Relaxed structures: Immm CsS(101) on C2221 Y3TaO7(100)

2 cells of CsS(101) on 1 of Y3TaO7(100), with [010] along [001]; the film is strained by +2.0% and +1.3% in the plane and −1.6% along its normal. The learned potential PET-MAD placed the film on the substrate, for up to three pairs of terminations. DFT then relaxed up to 6 Å on each side of the interface, with the rest of the substrate held and the rest of the film rigid, and the same atoms of each slab alone.

The interface (20 Cs, 70 O, 20 S, 10 Ta and 30 Y atoms), relaxed in r2SCAN+rVV10:
150
Lattice="7.4245 0 0 0 10.4666 0 0 0 53.76" pbc="T T F"
O 3.774 9.032 6.737
Y 2.032 7.79 6.98
Y 5.387 7.5 7.094
O 3.511 6.337 7.233
O 0.135 6.504 7.164
O 4.539 3.683 7.743
O 1.843 4.64 8.637
O 5.846 8.801 8.611
O 1.893 1.14 8.75
Ta 3.817 4.973 8.682
Y 3.717 10.335 8.658
Ta 0.07 5.366 8.836
O 5.585 5.987 8.796
O 1.731 8.833 8.753
O 5.502 1.006 9.037
Y 7.42 10.43 9.161
O 7.055 3.767 9.721
Y 1.805 2.714 10.268
O 3.789 3.909 10.346
O 0.275 6.437 10.316
O 3.564 6.517 10.316
Y 5.551 7.633 10.527
Y 5.457 2.421 10.668
Y 1.97 7.976 10.799
O 3.978 9.224 10.946
O 0.203 1.313 11.005
O 7.219 9.139 11.018
O 3.346 1.372 11.215
Y 3.68 5.197 12.271
Ta 0 0 12.503
Ta 3.712 0 12.487
O 5.568 0.704 12.495
O 5.568 3.781 12.495
O 1.856 3.882 12.495
O 5.568 6.585 12.495
O 1.856 6.686 12.495
O 1.856 9.762 12.495
Y 0 5.233 12.69
O 0.308 1.335 13.867
O 7.117 9.132 13.867
O 3.524 1.288 14.019
O 3.9 9.179 14.019
Y 5.622 2.433 14.23
Y 1.802 8.034 14.23
Y 1.91 2.801 14.486
Y 5.515 7.666 14.486
O 7.236 3.945 14.697
O 0.188 6.521 14.697
O 4.02 3.898 14.848
O 3.405 6.568 14.848
Y 3.712 0 16.026
O 5.568 1.351 16.221
O 1.856 1.453 16.221
O 1.856 4.529 16.221
Ta 0 5.233 16.228
Ta 3.712 5.233 16.213
O 5.568 5.938 16.221
O 5.568 9.014 16.221
O 1.856 9.116 16.221
Y 0 0 16.416
O 7.117 3.898 17.593
O 0.308 6.568 17.593
O 3.9 3.945 17.744
O 3.524 6.521 17.744
Y 1.802 2.801 17.956
Y 5.622 7.666 17.956
Y 5.515 2.433 18.212
Y 1.91 8.034 18.212
O 0.188 1.288 18.423
O 7.236 9.179 18.423
O 3.405 1.335 18.574
O 4.02 9.132 18.574
Y 3.712 5.233 19.752
Ta 3.705 0 19.92
O 1.826 6.632 19.893
O 5.609 6.556 19.918
O 1.848 9.727 19.945
Ta 0.014 0.028 19.95
O 5.576 0.662 19.967
O 5.492 3.741 20.038
O 1.921 3.819 20.057
Y 0.036 5.156 20.221
O 0.364 1.335 21.295
O 3.932 9.11 21.388
O 3.495 1.283 21.451
O 7.17 9.182 21.455
Y 1.779 7.934 21.613
Y 5.648 2.387 21.807
Y 5.597 7.607 21.891
O 3.489 6.366 22.016
O 0.176 6.487 22.132
Y 1.914 2.716 22.221
O 7.291 3.886 22.18
O 4.112 3.647 22.922
Y 3.711 10.371 23.28
O 5.646 0.982 23.461
Ta 3.671 5.362 23.569
O 2.003 8.828 23.622
Y 0.055 10.264 23.617
O 5.564 5.975 23.658
O 1.843 1.144 23.757
O 1.87 4.641 23.75
Ta 7.348 5.048 23.801
O 5.29 8.767 23.762
O 6.822 3.762 24.923
O 0.255 6.419 25.235
O 3.497 6.377 25.197
Y 5.72 7.606 25.392
Y 1.751 7.956 25.587
O 7.348 9.16 25.588
Cs 5.753 1.506 26.376
Cs 1.842 4.17 26.865
S 3.943 9.002 27.245
S 2.513 7.836 28.295
S 4.616 3.231 28.973
S 6.736 3.262 29.012
Cs 2.062 0.862 29.461
Cs 5.564 6.366 29.514
Cs 2.016 7.833 31.848
Cs 5.712 2.599 32.065
S 0.92 0.505 32.814
S 3.031 0.633 32.799
S 4.633 5.739 32.814
S 6.744 5.866 32.799
Cs 1.957 3.709 33.931
Cs 5.669 8.942 33.931
Cs 1.992 0.046 36.057
Cs 5.704 5.28 36.057
S 0.92 3.123 37.186
S 3.031 3.251 37.171
S 4.633 8.357 37.186
S 6.744 8.485 37.171
Cs 5.669 1.094 38.303
Cs 1.957 6.327 38.303
Cs 1.992 2.664 40.429
Cs 5.704 7.898 40.429
S 6.744 0.636 41.542
S 3.031 5.869 41.542
S 4.633 0.508 41.557
S 0.92 5.741 41.557
Cs 5.67 3.732 42.65
Cs 1.957 8.965 42.65
Cs 5.691 0.165 44.836
Cs 1.979 5.398 44.836
S 4.617 3.315 45.9
S 6.737 3.313 45.912
S 0.904 8.549 45.9
S 3.025 8.546 45.912
Cs 1.974 1.134 46.976
Cs 5.686 6.367 46.976

The strained slab of Immm CsS(101) alone (20 Cs and 20 S atoms), relaxed in r2SCAN+rVV10:
40
Lattice="7.4245 0 0 0 10.4666 0 0 0 33.6" pbc="T T F"
Cs 5.699 0.015 7.091
Cs 1.987 5.248 7.091
S 6.757 3.115 8.05
S 3.045 8.348 8.05
S 4.638 3.103 8.069
S 0.926 8.336 8.069
Cs 1.981 1.025 9.161
Cs 5.693 6.259 9.161
Cs 5.725 2.686 11.338
Cs 2.013 7.92 11.338
S 0.931 0.545 12.435
S 3.042 0.673 12.42
S 4.643 5.778 12.435
S 6.754 5.906 12.42
Cs 1.967 3.748 13.552
Cs 5.679 8.982 13.552
Cs 2.002 0.086 15.678
Cs 5.714 5.319 15.678
S 0.931 3.163 16.807
S 3.042 3.291 16.792
S 4.643 8.396 16.807
S 6.754 8.524 16.792
Cs 5.679 1.133 17.924
Cs 1.967 6.366 17.924
Cs 2.002 2.704 20.05
Cs 5.714 7.937 20.05
S 4.643 0.548 21.178
S 6.754 0.675 21.163
S 0.931 5.781 21.178
S 3.042 5.909 21.163
Cs 5.68 3.771 22.271
Cs 1.967 9.005 22.271
Cs 5.702 0.204 24.457
Cs 1.989 5.437 24.457
S 4.627 3.355 25.521
S 6.747 3.353 25.533
S 0.914 8.588 25.521
S 3.035 8.586 25.533
Cs 1.984 1.173 26.597
Cs 5.696 6.407 26.597

The interface (20 Cs, 70 O, 20 S, 10 Ta and 30 Y atoms), relaxed in r2SCAN+rVV10:
150
Lattice="7.4245 0 0 0 10.4666 0 0 0 53.76" pbc="T T F"
O 0.417 5.603 7.259
Y 1.812 3.133 7.469
O 3.75 4.046 7.545
Y 1.044 7.568 7.857
O 2.958 6.765 8.013
O 7.15 3.183 8.259
O 2.068 1.515 8.762
O 5.77 9.064 8.868
Ta 7.237 4.912 8.953
Ta 3.646 5.288 8.952
O 5.526 5.796 9.029
O 1.766 9.24 9.09
O 1.81 4.463 9.206
Y 3.766 0.016 9.364
Y 7.321 0.11 9.416
O 5.46 1.238 9.355
O 0.405 6.81 9.786
Y 5.637 7.655 10.532
O 3.897 3.983 10.567
O 3.588 6.558 10.645
Y 1.845 2.888 10.836
O 7.236 4.234 10.816
Y 5.592 2.62 10.991
Y 1.927 7.981 11.034
O 0.251 1.337 11.279
O 4.019 9.201 11.29
O 7.19 9.177 11.296
O 3.355 1.291 11.384
Y 3.761 5.263 12.556
Ta 0 0 12.8
Ta 3.712 0 12.785
O 5.568 0.704 12.792
O 5.568 3.781 12.792
O 1.856 3.882 12.792
O 5.568 6.585 12.792
O 1.856 6.686 12.792
O 1.856 9.762 12.792
Y 0 5.233 12.987
O 0.308 1.335 14.165
O 7.117 9.132 14.165
O 3.524 1.288 14.316
O 3.9 9.179 14.316
Y 5.622 2.433 14.527
Y 1.802 8.034 14.527
Y 1.91 2.801 14.783
Y 5.515 7.666 14.783
O 7.236 3.945 14.994
O 0.188 6.521 14.994
O 4.02 3.898 15.146
O 3.405 6.568 15.146
Y 3.712 0 16.323
O 5.568 1.351 16.518
O 1.856 1.453 16.518
O 1.856 4.529 16.518
Ta 0 5.233 16.526
Ta 3.712 5.233 16.51
O 5.568 5.938 16.518
O 5.568 9.014 16.518
O 1.856 9.116 16.518
Y 0 0 16.713
O 7.117 3.898 17.89
O 0.308 6.568 17.89
O 3.9 3.945 18.042
O 3.524 6.521 18.042
Y 1.802 2.801 18.253
Y 5.622 7.666 18.253
Y 5.515 2.433 18.509
Y 1.91 8.034 18.509
O 0.188 1.288 18.72
O 7.236 9.179 18.72
O 3.405 1.335 18.871
O 4.02 9.132 18.871
Y 3.712 5.233 20.049
Ta 3.714 0.001 20.223
O 1.798 6.638 20.161
O 5.628 6.578 20.212
Ta 0.014 10.444 20.226
O 5.58 0.7 20.253
O 1.933 3.806 20.302
O 5.458 3.754 20.293
O 1.864 9.732 20.264
Y 0.036 5.178 20.414
O 7.071 9.146 21.626
O 0.327 1.249 21.704
O 3.47 1.261 21.753
O 3.974 9.118 21.762
Y 5.633 2.442 22.004
Y 1.896 7.821 21.985
Y 5.551 7.562 22.236
O 7.315 3.883 22.307
O 3.517 6.237 22.262
O 0.171 6.458 22.379
Y 1.933 2.785 22.458
O 4.158 3.58 23.279
Y 0.048 10.399 23.598
Y 3.585 10.38 23.622
O 1.783 9.109 23.722
O 5.518 1.133 23.864
O 1.839 4.618 23.947
Ta 7.369 5.158 23.928
O 5.549 5.92 23.867
O 1.909 1.323 24.124
Ta 3.609 5.385 24.106
O 5.877 8.847 24.245
O 6.761 3.672 24.947
O 3.563 7.075 24.952
Y 4.918 2.692 25.311
O 0.235 6.366 25.35
Y 5.667 7.321 25.695
O 3.96 4.568 25.837
Cs 1.881 8.388 26.535
Cs 1.26 3.508 26.845
S 3.728 1.079 27.288
S 5.618 1.834 27.876
S 4.941 8.22 28.294
S 6.641 6.953 28.381
Cs 4.147 4.824 28.945
Cs 0.24 10.075 29.269
Cs 4.112 0.793 30.854
Cs 0.35 6.069 31.48
S 3.014 3.92 32.318
S 5.125 4.047 32.303
S 6.726 9.153 32.318
S 1.413 9.281 32.303
Cs 0.338 1.89 33.434
Cs 4.05 7.123 33.434
Cs 4.085 3.461 35.56
Cs 0.373 8.694 35.56
S 6.726 1.304 36.689
S 1.413 1.432 36.674
S 3.014 6.538 36.689
S 5.125 6.665 36.674
Cs 0.338 4.508 37.806
Cs 4.05 9.741 37.806
Cs 0.373 0.845 39.932
Cs 4.085 6.078 39.932
S 1.413 4.05 41.046
S 5.125 9.283 41.046
S 6.726 3.922 41.061
S 3.014 9.156 41.061
Cs 4.051 1.913 42.154
Cs 0.339 7.146 42.154
Cs 0.36 3.579 44.34
Cs 4.073 8.812 44.34
S 2.998 1.496 45.403
S 5.118 1.494 45.415
S 1.406 6.727 45.415
S 6.71 6.73 45.403
Cs 4.067 4.548 46.479
Cs 0.355 9.781 46.479
